Relaxed structures from a DFT study of In on Si's site at the 90° Shockley partial in Si (Fd-3m)

They can include metastable forms and reference structures, such as a clean host or a free molecule. Learned potentials proposed many of the starting structures, and made any amorphous part.

The defect in the dipole's cell (InSi575, charge +1), relaxed in r2SCAN:
576
Lattice="18.8602 -18.9094 0.0129 21.0645 18.9094 -0.0214 0 0 15.3992" pbc="T T T"
Si 19.647 -16.151 0.019
Si 21.836 -15.348 0.019
Si 15.067 -13.002 0.012
Si 21.737 -12.99 0.014
Si 17.291 -12.205 0.014
Si 23.923 -12.16 0.013
Si 10.544 -9.882 0.011
Si 17.26 -9.837 0.012
Si 23.897 -9.818 0.01
Si 19.486 -9.053 0.012
Si 19.518 -6.69 0.012
Si 26.125 -6.696 0.003
Si 8.262 -5.888 0.008
Si 15.066 -5.901 0.005
Si 21.746 -5.9 0.01
Si 28.338 -5.93 0.026
Si 34.829 -3.659 0.001
Si 28.379 -3.585 0.035
Si 15.166 -3.532 0.005
Si 21.851 -3.54 0.012
Si 3.686 -2.758 0.019
Si 17.439 -2.759 0.006
Si 24.085 -2.748 0.006
Si 17.736 -0.407 0.014
Si 1.089 0.395 0.031
Si 19.974 0.396 -0.003
Si 20.251 2.747 0.007
Si 26.948 2.713 0.01
Si 34.056 2.693 0.019
Si 7.34 2.79 0.002
Si 13.741 2.894 0.017
Si 22.496 3.544 0.008
Si 36.26 3.54 0.015
Si 15.949 3.604 0.007
Si 29.328 5.84 0.041
Si 16.015 5.941 0.011
Si 22.612 5.903 0.006
Si 31.594 6.618 -0.007
Si 18.226 6.706 0.005
Si 24.854 6.68 0.008
Si 24.891 9.047 0.004
Si 11.643 9.066 -0.006
Si 18.252 9.052 0.008
Si 13.851 9.822 0.026
Si 20.459 9.846 0
Si 27.126 9.829 0.013
Si 20.428 12.202 -0.001
Si 27.104 12.205 0
Si 16.035 12.919 -0.003
Si 22.637 12.993 -0.004
Si 22.542 15.352 -0.006
Si 18.123 16.124 -0.004
Si 3.353 -0.399 0.081
Si 7.631 0.427 0.072
Si 13.832 12.158 0.06
Si 30.597 -2.881 0.173
Si 29.202 3.465 0.166
Si 13.347 0.611 0.263
Si 31.164 -0.652 0.717
Si 11.133 0.616 1.255
Si 33.372 -0.627 1.688
Si 11.72 -3.428 1.806
Si 10.575 2.867 1.76
Si 18.543 -15.345 1.949
Si 18.422 -12.988 1.938
Si 25.023 -12.958 1.924
Si 13.892 -12.261 1.934
Si 20.63 -12.198 1.937
Si 13.889 -9.868 1.927
Si 20.596 -9.84 1.934
Si 27.186 -9.817 1.909
Si 16.129 -9.066 1.938
Si 29.405 -9.093 1.93
Si 9.428 -9.049 1.939
Si 22.805 -9.041 1.936
Si 29.401 -6.772 1.937
Si 16.164 -6.689 1.941
Si 22.833 -6.69 1.935
Si 9.436 -6.643 1.927
Si 18.411 -5.909 1.938
Si 25.049 -5.907 1.929
Si 11.686 -5.829 1.868
Si 25.138 -3.555 1.932
Si 4.837 -3.535 1.948
Si 18.516 -3.544 1.942
Si 33.765 -2.918 1.94
Si 20.766 -2.753 1.933
Si 14.054 -2.704 1.909
Si 21.039 -0.401 1.918
Si 27.611 -0.427 1.89
Si 23.307 0.391 1.871
Si 37.724 0.399 1.924
Si 23.579 2.743 1.938
Si 4.079 2.76 1.934
Si 16.96 2.754 1.938
Si 32.721 3.376 1.913
Si 19.185 3.543 1.935
Si 25.854 3.497 1.943
Si 6.231 3.609 1.905
Si 12.708 3.728 1.921
Si 32.716 5.792 1.915
Si 19.295 5.899 1.932
Si 25.973 5.874 1.927
Si 12.732 6.037 1.932
Si 14.947 6.736 1.936
Si 21.517 6.696 1.93
Si 8.342 6.769 1.864
Si 28.256 9.044 1.945
Si 14.954 9.066 1.949
Si 21.556 9.057 1.929
Si 17.157 9.838 1.934
Si 23.78 9.846 1.926
Si 17.126 12.18 1.937
Si 23.759 12.211 1.924
Si 19.317 12.982 1.927
Si 25.982 13.009 1.925
Si 19.222 15.334 1.922
Si 21.408 16.14 1.918
Si 21.092 18.498 1.929
Si 16.346 -16.149 1.951
Si 31.6 -6.024 2.026
Si 27.355 -2.784 1.963
Si 7.062 -2.708 1.955
Si 14.526 -0.374 2.01
Si 4.483 0.414 2
Si 16.743 0.398 1.963
Si 30.355 2.655 2.049
Si 28.232 6.652 1.968
Si 31.584 -3.698 2.103
Si 6.794 -0.342 2.106
Si 29.808 0.338 2.332
Si 11.232 -0.344 3.461
Si 34.266 0.334 3.693
Si 9.469 3.683 3.696
Si 26.089 -9.067 3.842
Si 12.773 -9.037 3.844
Si 12.791 -6.636 3.824
Si 10.66 -2.651 3.753
Si 24.292 -0.403 3.827
Si 36.575 -0.42 3.792
Si 1.111 0.404 3.85
Si 26.511 0.371 3.782
Si 33.98 2.701 3.815
Si 13.679 2.782 3.828
Si 36.209 3.527 3.831
Si 9.448 6.008 3.767
Si 31.602 6.627 3.849
Si 24.865 6.689 3.847
Si 24.907 9.065 3.848
Si 27.146 12.26 3.848
Si 22.625 12.985 3.847
Si 22.526 15.341 3.843
Si 18.116 16.141 3.843
Si 19.657 -16.146 3.873
Si 21.842 -15.342 3.872
Si 15.062 -13.014 3.854
Si 21.734 -12.991 3.862
Si 17.285 -12.216 3.86
Si 23.927 -12.193 3.858
Si 10.544 -9.877 3.859
Si 17.26 -9.849 3.858
Si 23.889 -9.849 3.857
Si 19.485 -9.061 3.858
Si 19.52 -6.7 3.858
Si 26.093 -6.739 3.853
Si 28.309 -6.037 3.858
Si 15.052 -5.873 3.863
Si 21.744 -5.904 3.858
Si 8.324 -5.807 3.862
Si 28.332 -3.729 3.868
Si 34.827 -3.623 3.892
Si 15.125 -3.495 3.87
Si 21.847 -3.548 3.854
Si 8.313 -3.391 3.853
Si 3.661 -2.764 3.863
Si 24.073 -2.757 3.852
Si 17.418 -2.745 3.868
Si 3.34 -0.405 3.87
Si 17.718 -0.395 3.924
Si 13.427 0.423 3.902
Si 19.988 0.394 3.877
Si 20.251 2.747 3.863
Si 26.971 2.701 3.878
Si 7.297 2.892 3.857
Si 22.493 3.542 3.858
Si 15.894 3.552 3.857
Si 29.348 5.82 3.909
Si 15.99 5.905 3.861
Si 22.62 5.906 3.851
Si 18.205 6.684 3.854
Si 11.641 6.773 3.854
Si 18.24 9.034 3.855
Si 11.637 9.093 3.862
Si 13.857 9.811 3.882
Si 20.446 9.836 3.853
Si 27.144 9.872 3.858
Si 13.845 12.135 3.917
Si 20.419 12.192 3.851
Si 16.027 12.945 3.87
Si 30.468 -2.87 4.031
Si 29.316 3.416 3.995
Si 7.704 0.602 4.122
Si 29.907 -0.618 4.541
Si 9.907 0.606 5.123
Si 27.691 -0.611 5.531
Si 10.444 2.85 5.629
Si 11.71 -3.438 5.738
Si 33.417 -0.433 5.722
Si 37.705 0.393 5.708
Si 8.356 6.75 5.716
Si 21.109 18.508 5.745
Si 16.299 -16.157 5.782
Si 18.51 -15.358 5.79
Si 18.412 -12.998 5.788
Si 25.023 -12.943 5.797
Si 13.937 -12.212 5.78
Si 20.621 -12.208 5.788
Si 20.586 -9.851 5.786
Si 13.912 -9.835 5.768
Si 27.194 -9.826 5.762
Si 9.428 -9.051 5.785
Si 16.147 -9.05 5.78
Si 22.794 -9.058 5.781
Si 29.4 -9.063 5.797
Si 16.179 -6.682 5.778
Si 22.816 -6.712 5.784
Si 29.398 -6.741 5.805
Si 9.434 -6.65 5.783
Si 31.604 -6.001 5.847
Si 18.423 -5.907 5.782
Si 25.027 -5.941 5.778
Si 11.68 -5.835 5.761
Si 25.089 -3.606 5.782
Si 4.822 -3.545 5.779
Si 18.53 -3.547 5.781
Si 27.298 -2.894 5.773
Si 20.78 -2.752 5.782
Si 33.708 -2.797 5.789
Si 7.034 -2.71 5.77
Si 14.015 -2.698 5.818
Si 21.062 -0.402 5.793
Si 4.324 0.408 5.822
Si 16.582 0.404 5.847
Si 23.3 0.403 5.776
Si 16.939 2.748 5.786
Si 4.089 2.772 5.782
Si 23.587 2.754 5.781
Si 19.168 3.537 5.778
Si 25.861 3.528 5.78
Si 32.857 3.502 5.778
Si 6.243 3.631 5.801
Si 12.655 3.584 5.755
Si 12.701 5.93 5.765
Si 19.289 5.896 5.779
Si 25.966 5.895 5.778
Si 32.779 5.877 5.77
Si 14.914 6.692 5.787
Si 21.514 6.69 5.774
Si 28.223 6.667 5.803
Si 14.939 9.032 5.802
Si 21.554 9.05 5.774
Si 28.254 9.053 5.782
Si 17.147 9.809 5.781
Si 23.777 9.839 5.771
Si 17.128 12.151 5.779
Si 23.753 12.203 5.768
Si 19.311 12.984 5.774
Si 25.972 13.004 5.767
Si 19.222 15.342 5.769
Si 21.41 16.145 5.768
Si 31.581 -3.677 5.904
Si 6.531 -0.376 5.883
Si 14.261 -0.337 5.948
Si 30.629 2.679 5.882
Si 31.232 0.373 6.183
Si 9.815 -0.375 7.309
Si 26.776 0.336 7.547
Si 10.411 -2.683 7.596
Si 24.453 -0.407 7.644
Si 34.522 0.368 7.608
Si 9.465 3.676 7.588
Si 9.44 6 7.643
Si 19.654 -16.149 7.709
Si 21.84 -15.347 7.715
Si 15.069 -12.999 7.711
Si 21.739 -12.989 7.712
Si 17.291 -12.204 7.713
Si 23.924 -12.159 7.712
Si 10.547 -9.868 7.713
Si 17.26 -9.837 7.711
Si 23.899 -9.817 7.709
Si 12.782 -9.056 7.695
Si 19.486 -9.052 7.711
Si 26.107 -9.034 7.687
Si 12.813 -6.67 7.673
Si 19.519 -6.69 7.712
Si 26.128 -6.694 7.703
Si 8.262 -5.885 7.707
Si 15.068 -5.898 7.705
Si 21.747 -5.9 7.71
Si 28.341 -5.927 7.725
Si 28.386 -3.582 7.735
Si 34.813 -3.637 7.688
Si 8.189 -3.512 7.698
Si 15.166 -3.531 7.705
Si 21.853 -3.54 7.711
Si 3.687 -2.756 7.719
Si 17.439 -2.758 7.706
Si 24.088 -2.75 7.704
Si 17.735 -0.407 7.714
Si 36.731 -0.414 7.663
Si 1.092 0.397 7.727
Si 19.973 0.396 7.696
Si 20.242 2.747 7.702
Si 27.013 2.699 7.665
Si 34.011 2.704 7.712
Si 7.342 2.79 7.703
Si 13.739 2.894 7.718
Si 29.328 3.432 7.72
Si 22.484 3.547 7.696
Si 36.227 3.543 7.7
Si 15.946 3.603 7.71
Si 29.354 5.833 7.713
Si 16.013 5.939 7.712
Si 22.609 5.905 7.701
Si 31.605 6.639 7.694
Si 11.644 6.742 7.685
Si 18.224 6.706 7.705
Si 24.851 6.685 7.699
Si 11.643 9.065 7.694
Si 18.251 9.051 7.707
Si 24.889 9.052 7.698
Si 13.85 9.822 7.727
Si 20.457 9.847 7.7
Si 27.12 9.846 7.7
Si 20.428 12.203 7.697
Si 27.102 12.216 7.693
Si 16.026 12.936 7.691
Si 22.636 12.995 7.695
Si 22.544 15.353 7.692
Si 18.111 16.13 7.69
Si 3.354 -0.398 7.78
Si 7.632 0.427 7.771
Si 13.83 12.156 7.759
Si 30.6 -2.847 7.862
Si 13.347 0.611 7.964
Si 31.14 -0.602 8.375
Si 11.133 0.616 8.956
Si 33.352 -0.612 9.37
Si 11.72 -3.427 9.506
Si 10.575 2.867 9.462
Si 16.353 -16.148 9.623
Si 18.549 -15.344 9.633
Si 18.424 -12.987 9.635
Si 25.024 -12.957 9.623
Si 13.894 -12.259 9.633
Si 20.632 -12.196 9.635
Si 13.891 -9.865 9.627
Si 20.598 -9.839 9.633
Si 27.187 -9.815 9.609
Si 16.13 -9.065 9.637
Si 29.405 -9.09 9.63
Si 9.429 -9.044 9.639
Si 22.807 -9.039 9.635
Si 29.401 -6.768 9.637
Si 16.165 -6.687 9.64
Si 22.835 -6.688 9.634
Si 9.437 -6.64 9.628
Si 18.412 -5.908 9.638
Si 25.051 -5.904 9.628
Si 11.687 -5.827 9.568
Si 25.141 -3.552 9.632
Si 4.838 -3.535 9.648
Si 18.517 -3.543 9.641
Si 33.756 -2.904 9.633
Si 20.768 -2.752 9.632
Si 14.055 -2.703 9.609
Si 21.044 -0.4 9.615
Si 27.618 -0.424 9.593
Si 23.314 0.391 9.566
Si 37.724 0.399 9.61
Si 23.587 2.745 9.604
Si 4.08 2.76 9.632
Si 16.961 2.754 9.638
Si 32.726 3.382 9.63
Si 19.186 3.543 9.634
Si 25.863 3.503 9.59
Si 6.231 3.61 9.605
Si 12.708 3.729 9.623
Si 32.718 5.797 9.616
Si 19.295 5.899 9.63
Si 25.973 5.88 9.61
Si 12.733 6.037 9.633
Si 14.948 6.737 9.637
Si 21.518 6.696 9.628
Si 28.228 6.671 9.629
Si 8.343 6.77 9.564
Si 14.955 9.066 9.647
Si 21.557 9.057 9.627
Si 28.254 9.056 9.618
Si 17.157 9.839 9.629
Si 23.78 9.847 9.624
Si 17.126 12.182 9.625
Si 23.759 12.211 9.622
Si 19.317 12.983 9.622
Si 25.982 13.008 9.624
Si 19.221 15.335 9.612
Si 21.408 16.14 9.614
Si 21.092 18.498 9.623
Si 31.599 -6.014 9.72
Si 27.358 -2.78 9.66
Si 7.062 -2.708 9.655
Si 14.527 -0.374 9.711
Si 4.484 0.413 9.699
Si 16.744 0.399 9.663
Si 30.357 2.663 9.698
Si 31.577 -3.687 9.791
Si 6.795 -0.342 9.806
Si 29.813 0.351 10.036
Si 11.233 -0.343 11.162
Si 34.276 0.322 11.383
Si 9.468 3.684 11.397
Si 26.093 -9.062 11.541
Si 12.772 -9.038 11.544
Si 12.791 -6.636 11.523
Si 10.659 -2.652 11.454
Si 24.299 -0.398 11.526
Si 36.584 -0.425 11.482
Si 1.11 0.403 11.545
Si 26.517 0.382 11.48
Si 26.923 2.725 11.537
Si 34.042 2.697 11.496
Si 13.682 2.782 11.529
Si 22.511 3.541 11.544
Si 29.201 3.5 11.535
Si 36.256 3.527 11.51
Si 22.624 5.905 11.547
Si 9.448 6.01 11.467
Si 31.594 6.618 11.547
Si 24.868 6.687 11.54
Si 24.908 9.062 11.543
Si 20.42 12.192 11.548
Si 27.147 12.252 11.545
Si 22.627 12.983 11.546
Si 22.525 15.34 11.54
Si 18.124 16.137 11.536
Si 19.655 -16.147 11.566
Si 21.841 -15.342 11.569
Si 15.064 -13.014 11.552
Si 21.734 -12.99 11.561
Si 17.289 -12.214 11.558
Si 23.928 -12.19 11.558
Si 10.544 -9.882 11.56
Si 17.262 -9.847 11.557
Si 23.891 -9.845 11.557
Si 19.488 -9.06 11.557
Si 19.521 -6.698 11.557
Si 26.096 -6.731 11.553
Si 28.314 -6.026 11.56
Si 15.052 -5.874 11.562
Si 21.745 -5.902 11.557
Si 8.324 -5.808 11.562
Si 28.334 -3.712 11.571
Si 34.835 -3.633 11.573
Si 15.126 -3.495 11.57
Si 21.849 -3.546 11.554
Si 8.313 -3.392 11.554
Si 3.662 -2.767 11.563
Si 24.075 -2.753 11.551
Si 17.419 -2.745 11.568
Si 3.34 -0.407 11.569
Si 17.721 -0.394 11.623
Si 13.428 0.424 11.602
Si 19.992 0.394 11.574
Si 20.264 2.747 11.556
Si 7.295 2.893 11.557
Si 15.897 3.552 11.558
Si 15.992 5.905 11.56
Si 29.315 5.865 11.567
Si 18.208 6.684 11.553
Si 11.642 6.774 11.553
Si 18.241 9.034 11.551
Si 11.638 9.096 11.56
Si 13.858 9.815 11.579
Si 20.449 9.835 11.552
Si 27.148 9.861 11.551
Si 13.845 12.14 11.611
Si 16.033 12.936 11.56
Si 30.479 -2.865 11.723
Si 7.704 0.603 11.821
Si 29.936 -0.598 12.256
Si 9.907 0.606 12.823
Si 27.707 -0.581 13.239
Si 10.445 2.851 13.329
Si 11.709 -3.439 13.438
Si 33.48 -0.496 13.421
Si 37.708 0.387 13.407
Si 8.357 6.752 13.416
Si 21.111 18.507 13.443
Si 16.308 -16.161 13.482
Si 18.519 -15.361 13.49
Si 18.41 -13 13.488
Si 25.022 -12.942 13.497
Si 13.937 -12.213 13.478
Si 20.622 -12.209 13.488
Si 20.586 -9.85 13.486
Si 13.912 -9.832 13.467
Si 27.193 -9.823 13.462
Si 9.426 -9.057 13.486
Si 16.148 -9.051 13.48
Si 22.796 -9.057 13.481
Si 29.402 -9.062 13.496
Si 9.433 -6.654 13.483
Si 16.178 -6.681 13.478
Si 22.818 -6.708 13.483
Si 29.4 -6.736 13.505
Si 31.609 -5.999 13.545
Si 18.422 -5.907 13.481
Si 25.029 -5.934 13.478
Si 11.679 -5.838 13.461
Si 4.822 -3.551 13.48
Si 25.094 -3.596 13.482
Si 18.53 -3.546 13.481
Si 27.303 -2.87 13.475
Si 20.78 -2.751 13.481
Si 33.745 -2.847 13.489
Si 7.032 -2.71 13.47
Si 14.015 -2.7 13.518
Si 21.062 -0.401 13.492
Si 4.323 0.407 13.521
Si 16.584 0.404 13.546
Si 23.3 0.405 13.474
Si 16.949 2.748 13.485
Si 4.083 2.772 13.482
Si 23.587 2.756 13.481
Si 19.182 3.536 13.477
Si 25.855 3.533 13.479
Si 33.019 3.49 13.46
Si 6.24 3.631 13.501
Si 12.656 3.584 13.455
Si 12.702 5.931 13.464
Si 19.294 5.896 13.478
Si 25.96 5.898 13.477
Si 32.779 5.858 13.467
Si 14.915 6.693 13.485
Si 21.52 6.687 13.473
Si 28.218 6.66 13.504
Si 14.939 9.035 13.5
Si 21.557 9.048 13.474
Si 28.252 9.046 13.484
Si 17.15 9.807 13.478
Si 23.782 9.834 13.472
Si 17.13 12.148 13.475
Si 23.754 12.199 13.468
Si 19.315 12.981 13.472
Si 25.975 12.994 13.469
Si 19.223 15.339 13.467
Si 21.413 16.143 13.466
Si 31.589 -3.67 13.601
Si 6.53 -0.376 13.582
Si 14.263 -0.337 13.647
In 30.555 2.684 13.555
Si 31.339 0.231 13.93
Si 9.814 -0.375 15.008
Si 10.411 -2.684 15.296
Si 24.446 -0.405 15.346
Si 26.763 0.348 15.255
Si 34.541 0.352 15.318
Si 9.464 3.676 15.287
Si 9.439 6 15.342
Si 12.779 -9.062 15.395
Si 26.105 -9.036 15.387
Si 12.811 -6.673 15.373
Si 8.188 -3.513 15.397
Si 36.747 -0.421 15.372
Si 11.645 6.741 15.384
